Relaxed structures: amorphous La44Hf26Al22Y8 oxide

A learned potential made each cell by melting and quenching, and DFT then relaxed it at 0 K.

A cell of the glass, with its volume free (Al8Hf10La17O62Y3), relaxed in r2SCAN+rVV10:
100
Lattice="11.4174 0 0 0 11.4174 0 0 0 11.4174" pbc="T T T"
Al 7.108 5.064 0.042
O 6.088 6.543 0.102
La 7.393 11.169 0.134
O 1.286 3.516 0.249
O 8.778 6.092 0.172
O 10.377 8.803 0.182
La 3.371 10.579 0.487
Hf 11.325 10.651 0.489
Al 1.557 5.345 0.84
Al 8.526 2.514 1.046
O 3.312 4.959 1.008
Hf 4.122 6.799 1.014
O 2.107 7.213 0.985
Hf 8.615 7.984 1.003
O 4.933 8.83 1.035
Al 0.346 2.319 1.219
O 10.161 2.989 1.426
O 7.7 4.02 1.418
O 3.305 1.203 1.498
O 1.458 9.944 1.801
O 7.861 9.691 1.913
O 7.852 1.19 1.989
Y 9.694 5.09 2.075
O 0.448 5.458 2.19
O 10.671 11.365 2.183
O 7.377 7.112 2.486
O 9.879 7.444 2.576
O 1.124 2.223 2.857
La 0.801 7.701 2.948
Al 2.887 1.996 3
O 4.263 7.008 3.035
O 4.175 3.14 3.226
La 5.872 8.795 3.202
La 6.181 1.987 3.494
O 5.139 11.096 3.475
Y 0.957 10.965 3.694
Al 8.561 7.147 3.798
La 9.091 10.822 3.798
O 8.963 5.491 4.134
O 11.01 9.351 4.371
O 2.656 1.028 4.513
La 3.924 5.118 4.466
O 10.926 0.742 4.843
O 8.101 8.468 4.831
O 2.452 9.825 4.92
O 7.634 2.674 5.073
Hf 0.721 2.236 5.213
O 1.486 7.105 5.211
Hf 4.123 11.064 5.196
O 2.272 3.735 5.422
O 4.835 9.104 5.576
O 7.683 11.273 5.588
O 5.292 1.32 5.697
O 11.01 3.713 5.724
Y 8.912 4.266 5.927
O 5.097 4.148 6.124
Hf 2.968 8.169 6.107
La 10.825 8.437 6.57
Hf 7.165 1.451 6.674
O 3.643 6.384 6.666
La 6.968 9.253 6.835
La 1.09 5.156 6.862
O 10.516 6.154 6.907
O 1.312 1.639 7.041
La 3.623 2.567 7.041
O 7.771 5.548 7.25
O 3.934 11.295 7.333
O 8.685 2.415 7.566
O 1.86 8.732 7.642
O 8.834 8.62 7.87
La 5.713 5.378 7.987
O 6.926 11.327 8.164
O 10.765 10.585 8.308
La 1.689 11.115 8.343
O 5.835 2.391 8.416
O 6.002 7.709 8.444
Hf 5.122 0.37 9.029
O 2.467 3.884 8.958
La 9.408 5.778 9.029
La 10.048 1.579 9.14
O 10.971 3.814 9.052
O 10.891 7.785 9.128
Hf 9.69 9.322 9.529
O 3.265 0.864 9.756
O 7.557 4.49 9.755
Al 6.709 2.83 10.035
Al 1.017 4.07 9.955
La 1.605 7.781 10.035
O 5.238 10.159 10.168
Hf 5.759 8.207 10.304
O 3.895 7.436 10.39
O 1.464 10.076 10.525
O 0.853 5.69 10.608
O 7.82 8.797 10.614
O 5.766 1.32 10.747
O 8.243 2.088 10.749
O 9.565 11.077 10.656
O 5.668 3.914 11.055
La 3.709 2.851 11.207
O 0.332 1.129 11.313

A cell of the glass, with its volume free (Al9Hf10La16O62Y3), relaxed in r2SCAN+rVV10:
100
Lattice="11.1969 0 0 0 11.1969 0 0 0 11.1969" pbc="T T T"
O 5.173 3.482 0.127
Hf 2.221 0.227 0.209
O 2.964 5.828 0.22
O 8.845 8.037 0.165
O 10.826 4.468 0.267
Al 10.448 8.775 0.43
O 4.151 0.593 0.452
La 8.55 0.355 0.67
O 2.617 9.46 0.873
O 6.285 7.376 0.975
Al 5.033 1.973 1.169
O 10.243 2.16 1.239
O 7.669 2.75 1.49
Hf 9.281 4.037 1.64
La 4.994 5.534 1.57
La 0.996 5.959 1.664
O 1.133 0.292 1.872
O 7.39 9.794 1.941
Y 5.114 9.439 2.01
O 10.667 8.94 2.189
O 3.767 2.737 2.323
O 9.884 5.83 2.428
O 5.969 1.215 2.478
La 8.071 7.308 2.553
Hf 1.731 9.743 2.695
O 6.846 5.259 2.863
O 1.824 7.73 2.962
Al 7.421 2.193 3.213
O 0.665 3.922 3.202
O 4.798 7.632 3.179
O 8.499 0.726 3.334
La 10.88 1.514 3.549
O 3.151 5.422 3.475
O 3.476 10.168 3.47
O 8.872 3.447 3.604
Al 7.688 10.384 3.599
Hf 2.563 3.453 3.712
Al 3.243 7.161 3.768
Al 10.493 8.895 3.962
La 4.461 1.002 4.23
O 6.078 10.248 4.231
O 8.808 9.22 4.318
O 0.523 10.094 4.375
O 1.846 1.713 4.499
O 6.44 2.763 4.61
Hf 7.043 4.765 4.834
O 8.355 6.381 4.88
La 10.276 4.933 5.034
O 10.942 7.655 5.138
O 3.703 3.276 5.417
O 3.058 7.57 5.446
O 10.469 2.388 5.763
O 5.712 5.806 5.925
La 5.074 8.974 5.874
Y 1.371 8.866 6.241
O 4.199 0.002 6.295
O 1.174 4.456 6.335
O 8.164 4.226 6.431
La 3.413 5.394 6.419
Y 1.231 2.107 6.681
La 9.132 8.003 6.763
O 6.955 9.07 7.127
O 1.245 10.994 7.075
O 7.088 0.833 7.293
La 5.212 2.229 7.336
La 8.891 2.218 7.508
O 10.311 5.963 7.587
O 3.262 9.003 7.747
Al 0.672 5.235 7.844
O 9.255 10.524 7.839
O 0.026 8.693 7.929
Al 7.497 10.493 8.01
Hf 3.119 11.025 8.017
O 2.912 1.952 8.104
La 6.553 5.6 8.121
O 4.478 4.377 8.205
O 2.115 6.058 8.437
O 11.031 1.437 8.683
O 6.913 3.356 8.717
Hf 11.059 10.56 8.719
O 4.831 0.319 8.917
O 8.025 7.218 8.954
O 0.439 4.005 9.069
O 5.335 7.087 9.524
O 1.885 10.51 9.651
O 7.192 10.213 9.763
La 2.959 3.975 9.866
La 9.868 6.198 9.994
La 2.996 7.913 9.961
O 8.942 2.201 10.13
Hf 6.818 8.184 10.404
Al 5.569 11.036 10.38
Hf 10.975 2.631 10.452
Hf 7.162 3.133 10.66
O 10.482 10.324 10.733
O 1.665 2.124 10.899
O 5.148 9.414 10.955
O 6.469 1.208 11.058
O 0.356 7.512 11.06
O 8.133 4.849 11.188

A cell of the glass, with its volume free (Al8Hf10La17O62Y3), relaxed in r2SCAN+rVV10:
100
Lattice="11.2845 0 0 0 11.2845 0 0 0 11.2845" pbc="T T T"
O 9.522 2.461 0.423
O 0.85 3.347 0.603
O 5.346 10.046 0.617
O 10.367 5.622 0.696
O 3.698 7.288 0.671
La 8.438 7.314 0.651
La 3.13 2.326 1.037
La 0.998 7.263 0.973
Hf 7.306 2.247 1.06
Hf 11.131 1.598 1.334
O 5.43 2.971 1.269
O 10.302 8.574 1.402
O 9.912 0.003 1.497
O 1.913 9.474 1.573
Al 4.346 7.732 2.226
La 5.776 5 2.305
O 6.097 7.62 2.299
O 7.93 3.506 2.446
O 7.809 9.489 2.387
O 1.606 1.147 2.496
Hf 5.826 10.362 2.455
O 6.79 0.892 2.562
O 4.08 0.373 2.74
O 3.522 3.905 2.894
La 10.366 4.595 2.897
O 8.01 6.084 3.034
Hf 9.804 9.981 3.037
O 10.428 2.253 3.12
O 4.072 9.207 3.102
O 0.982 6.211 3.186
Hf 2.308 10.482 3.176
O 3.967 6.501 3.437
O 0.287 10.608 3.822
Hf 7.511 8.023 3.867
La 4.673 2.151 4.063
O 9.514 8.229 4.112
Hf 2.474 5.099 4.211
La 8.323 1.923 4.361
O 0.91 3.855 4.568
Al 7.699 5.25 4.608
O 8.905 10.935 4.61
Y 0.584 1.561 4.726
O 6.429 4.024 4.699
O 6.221 9.438 4.67
O 9.198 4.525 5.019
O 2.127 9.291 4.979
Y 4.039 8.113 5.156
O 2.796 1.415 5.366
O 7.168 6.705 5.416
La 0.198 7.573 5.386
O 6.25 1.268 5.637
O 2.443 6.533 5.735
O 3.607 4.03 5.758
O 10.049 1.857 5.943
O 4.112 10.169 6.3
Hf 5.971 10.73 6.398
Al 2.839 2.677 6.571
O 0.678 0.264 6.781
La 9.749 10.503 6.79
La 10.261 3.896 6.964
O 5.069 7.648 6.986
O 9.431 8.034 7.043
Hf 2.131 10.141 6.957
La 6.065 3.421 7.132
O 0.137 5.97 7.176
O 0.499 8.976 7.231
O 1.35 3.186 7.357
O 7.402 9.898 7.499
La 7.344 7.425 7.69
O 8.187 2.864 7.912
La 2.27 5.393 7.866
O 3.922 2.601 7.998
O 5.551 0.35 8.272
O 6.417 5.22 8.372
O 2.65 0.156 8.517
Al 4.255 7.866 8.463
O 2.877 8.877 8.494
Al 4.102 1.089 8.87
La 0.723 1.445 8.875
La 10.713 7.411 8.899
O 9.866 0.476 9.095
O 3.821 6.343 9.311
O 10.522 3.424 9.47
Hf 8.818 2.213 9.72
O 8.547 6.21 9.727
O 5.479 8.213 9.714
Al 7.182 5.098 9.935
La 6.726 10.321 9.947
O 0.893 5.68 9.998
O 8.704 8.959 10.247
O 0.675 8.821 10.395
O 3.878 1.046 10.594
O 7.398 3.498 10.561
Al 4.819 6.84 10.676
La 2.768 10.058 10.702
O 7.634 0.899 10.8
Al 11.176 4.459 10.823
Y 10.362 10.2 10.971
O 0.83 0.479 11.065
O 6.177 5.876 11.233

A cell of the glass, with its volume free (Al8Hf10La17O62Y3), relaxed in r2SCAN+rVV10:
100
Lattice="11.3714 0 0 0 11.3714 0 0 0 11.3714" pbc="T T T"
Al 3.054 1.964 0.075
Y 5.209 7.735 0.114
La 9.831 0.306 0.235
O 5.736 5.237 0.339
Hf 0.853 8.402 0.282
O 4.537 9.867 0.288
La 6.045 0.433 0.396
O 1.663 2.945 0.469
O 10.865 6.941 0.734
O 7.992 10.134 0.716
Al 7.367 5.605 0.995
O 7.245 7.383 1.244
O 4.01 1.463 1.452
O 9.493 2.323 1.692
O 6.648 2.295 1.894
O 11.169 11.12 2.031
Al 1.659 3.503 2.149
O 0.778 5.013 2.051
O 4.483 7.6 2.216
O 1.48 8.725 2.238
O 3.294 4.198 2.41
Al 8.121 3.078 2.522
O 8.068 4.881 2.45
O 6.07 10.796 2.531
Hf 4.834 2.963 2.599
Hf 7.662 9.402 2.573
La 2.739 6.47 3.007
Al 0.867 10.191 3.008
La 10.306 6.224 3.121
La 4.064 9.755 3.071
O 1.206 2.376 3.368
O 8.844 8.004 3.498
La 10.418 1.239 3.668
O 8.536 10.823 3.722
O 2.168 11.1 3.789
O 5.997 4.033 3.89
O 6.294 8.699 4.093
O 4.246 1.931 4.204
O 8.401 2.443 4.188
La 6.815 6.393 4.286
O 11.311 9.711 4.445
La 6.533 0.732 4.52
O 2.904 8.239 4.812
O 4.262 6.019 4.921
O 0.486 6.754 4.856
Hf 2.191 1.518 4.962
O 9.196 5.52 5.184
O 4.762 10.397 5.407
Hf 1.048 8.567 5.582
O 0.333 1.251 5.674
La 9.166 9.515 5.691
O 2.333 3.405 5.835
La 4.659 3.824 5.781
Al 6.107 9.147 5.819
Al 3.717 7.232 6.028
La 8.003 3.747 6.131
O 7.133 10.561 6.243
O 6.448 2.061 6.482
O 6.42 5.449 6.482
O 7.373 7.95 6.458
O 3.165 0.875 6.814
O 4.86 8.299 6.868
O 10.922 8.41 6.974
O 1.91 9.795 6.973
La 10.421 6.184 7.073
O 2.529 6.672 7.243
Hf 3.844 10.332 7.207
O 9.654 11.058 7.454
La 11.096 1.893 7.845
Y 2.042 4.39 7.765
O 8.893 2.743 8.008
La 7.514 0.589 8.089
O 4.203 3.693 8.112
Hf 6.713 6.815 8.101
O 5.057 0.097 8.46
O 11.334 4.5 8.497
O 8.652 6.43 8.487
Hf 3.745 1.756 8.625
O 1.886 2.407 8.685
La 0.171 9.982 8.772
O 6.567 4.704 9.053
O 3.394 9.257 9.081
O 4.749 6.659 9.314
Hf 2.752 7.289 9.258
O 0.749 7.443 9.617
O 10.939 0.702 9.703
O 6.822 8.098 9.71
O 2.638 5.213 9.797
Y 8.185 3.619 9.883
Hf 4.775 4.684 9.935
O 3.189 0.626 10.293
O 7.679 1.502 10.351
O 4.361 2.784 10.52
Al 3.25 10.262 10.542
La 8.848 7.753 10.711
O 10.488 9.362 10.78
La 0.509 5.063 10.944
O 1.573 10.077 10.891
O 8.656 5.263 11.205
O 2.719 7.472 11.333

A cell of the glass, with its volume free (Al9Hf9La16O60Y3), relaxed in r2SCAN+rVV10:
97
Lattice="11.1743 0 0 0 11.1743 0 0 0 11.1743" pbc="T T T"
O 10.963 5.149 0.037
Hf 1.978 3.714 0.103
O 3.111 2.035 0.154
Hf 8.867 5.468 0.232
O 6.801 5.916 0.243
O 0.4 2.52 0.283
O 6.236 2.161 0.481
La 7.383 8.333 0.724
O 2.701 10.114 0.718
O 2.516 7.457 1.126
O 6.8 10.605 1.25
La 4.637 0.427 1.381
O 8.478 4.046 1.636
La 4.451 5.944 1.607
O 8.476 1.398 1.884
O 2.09 4.543 1.879
O 9.232 6.692 1.863
La 0.531 6.356 2.074
O 9.219 9.786 2.07
Hf 6.825 2.856 2.22
La 10.457 2.758 2.312
O 0.166 0.522 2.418
Hf 2.687 9.088 2.502
Al 8.001 10.972 2.456
O 6.362 7.491 2.619
O 5.85 4.522 2.816
O 0.626 8.687 2.762
O 4.653 9.681 2.833
Al 10.738 10.099 2.87
O 5.454 1.637 3.151
O 3.595 7.513 3.545
La 7.947 5.888 3.561
O 2.349 10.813 3.662
O 10.356 4.682 3.823
Al 5.264 8.089 3.854
O 7.631 11.152 4.142
O 7.69 3.074 4.269
O 1.322 6.247 4.422
O 1.23 2.778 4.487
O 10.767 10.294 4.629
Hf 0.866 0.74 4.741
O 9.967 1.861 4.718
La 4.463 0.056 4.812
Al 8.228 1.496 4.812
Al 1.568 4.549 4.836
O 5.607 6.479 4.962
O 8.65 7.695 5.18
La 5.561 4.189 5.253
La 11.123 8.007 5.29
O 5.316 9.079 5.327
O 3.203 4.51 5.513
Hf 10.039 3.777 5.576
O 2.53 0.573 6.033
La 3.476 7.04 6.022
La 7.505 9.639 6.037
O 4.93 2.061 6.057
O 8.636 5.142 6.099
O 1.795 8.657 6.288
O 0.568 4.465 6.399
O 7.918 1.197 6.506
Al 8.569 6.791 6.714
O 0.247 0.926 6.872
La 2.522 2.653 7.101
O 9.43 10.171 7.26
O 6.671 3.78 7.505
O 10.146 7.135 7.475
O 5.888 10.868 7.455
Hf 6.057 1.739 7.649
O 9.738 3.084 7.595
O 7.327 7.557 7.708
Y 1.835 10.338 7.68
Hf 9.636 0.925 7.778
O 4.217 5.74 7.96
Al 8.195 3.517 8.319
O 3.639 9.327 8.464
O 4.463 2.462 8.646
La 11.028 5.315 8.726
O 2.265 0.887 9.041
O 7.766 1.903 8.956
O 1.883 3.987 9.128
Al 3 5.397 9.141
O 1.799 6.671 9.138
Hf 5.516 9.732 9.123
La 6.221 6.004 9.168
La 9.732 8.953 9.171
O 8.558 4.788 9.43
O 0.882 9.523 9.589
O 9.901 0.371 9.716
Al 3.738 1.422 9.797
O 7.469 9.896 9.843
O 4.983 0.184 10.114
O 5.205 8.09 10.324
Y 2.691 8.363 10.283
O 8.994 7.294 10.456
O 3.662 5.082 10.731
Y 7.767 0.761 10.821
La 0.882 0.325 11.038

A cell of the glass, with its volume free (Al8Hf10La17O62Y3), relaxed in r2SCAN+rVV10:
100
Lattice="11.2016 0 0 0 11.2016 0 0 0 11.2016" pbc="T T T"
O 7.191 0.602 0.278
La 10.974 10.095 0.273
La 2.2 7.079 0.365
O 6.709 3.401 0.609
O 2.095 9.485 0.586
La 2.222 2.497 0.68
O 8.459 9.231 0.722
O 11.07 2.775 0.906
Al 5.687 7.096 0.866
O 3.879 0.549 0.98
Hf 5.6 1.673 1.08
O 10.875 7.832 1.09
O 2.322 4.813 1.551
O 8.753 5.694 1.655
La 11.099 5.097 1.84
O 9.925 0.11 2.038
O 6.004 8.427 1.954
O 8.743 2.829 2.104
O 5.682 5.73 2.122
O 4.435 3.042 2.237
Hf 7.451 4.41 2.214
La 7.689 10.289 2.597
Hf 10.513 1.864 2.706
O 1.343 1.505 2.773
Al 10.948 8.068 2.832
La 2.827 10.811 2.815
O 6.029 0.946 2.909
Hf 3.785 4.832 2.922
O 3.524 6.884 2.915
O 0.981 9.307 3.338
O 0.655 6.691 3.399
Hf 5.355 7.63 3.678
O 9.524 8.572 3.688
O 10.719 3.821 3.776
O 3.984 9.311 4.045
O 7.862 4.122 4.287
O 6.575 9.15 4.4
O 2.766 4.193 4.515
O 7.012 6.693 4.52
Y 2.273 7.779 4.516
O 10.458 1.267 4.681
La 4.945 2.208 4.759
O 5.263 4.643 4.756
Al 9.511 4.466 4.868
O 3.039 0.838 5.123
La 10.9 10.278 5.08
Al 6.838 5.16 5.338
O 9.564 6.164 5.335
Hf 8.19 8.216 5.327
O 8.644 10.342 5.273
La 1.084 2.901 5.393
O 4.271 7.339 5.574
O 6.131 0.827 6.065
La 5.131 9.722 6.124
La 8.503 1.229 6.212
O 9.819 3.448 6.264
O 1.151 7.126 6.4
O 1.879 9.763 6.374
Al 10.621 6.785 6.575
Al 2.539 0.169 6.677
La 3.758 5.31 6.719
O 9.897 8.426 6.718
O 6.91 8.328 6.873
O 7.394 4.94 6.99
O 1.465 1.424 7.266
O 4.688 3.146 7.397
O 1.796 4.119 7.397
O 10.403 0.28 7.528
O 3.797 0.266 7.908
O 7.8 10.832 7.87
Hf 8.989 4.201 8.008
O 10.412 5.739 7.962
Hf 1.718 8.337 7.995
Hf 9.44 9.804 8.289
O 3.595 8.785 8.416
La 6.057 0.971 8.513
O 7.82 2.552 8.522
Al 0.219 1.325 8.569
Y 3.04 2.477 8.582
O 4.918 5.849 8.578
O 10.676 2.957 8.921
La 5.964 7.847 8.973
Hf 0.798 4.897 9.119
O 1.849 6.646 9.095
O 0.266 9.202 9.056
O 8.403 8.568 9.491
La 6.083 4.312 9.602
O 1.346 0.944 9.928
O 8.517 4.742 9.888
O 6.023 10.074 9.946
O 2.254 3.895 10.052
O 9.337 11.058 10.057
O 4.714 2.152 10.245
La 3.618 10.326 10.296
Al 7.745 10.201 10.617
O 11.097 5.641 10.763
O 6.791 6.557 10.828
La 8.975 2.347 10.897
Y 9.026 6.89 10.939
O 4.309 7.603 11.099
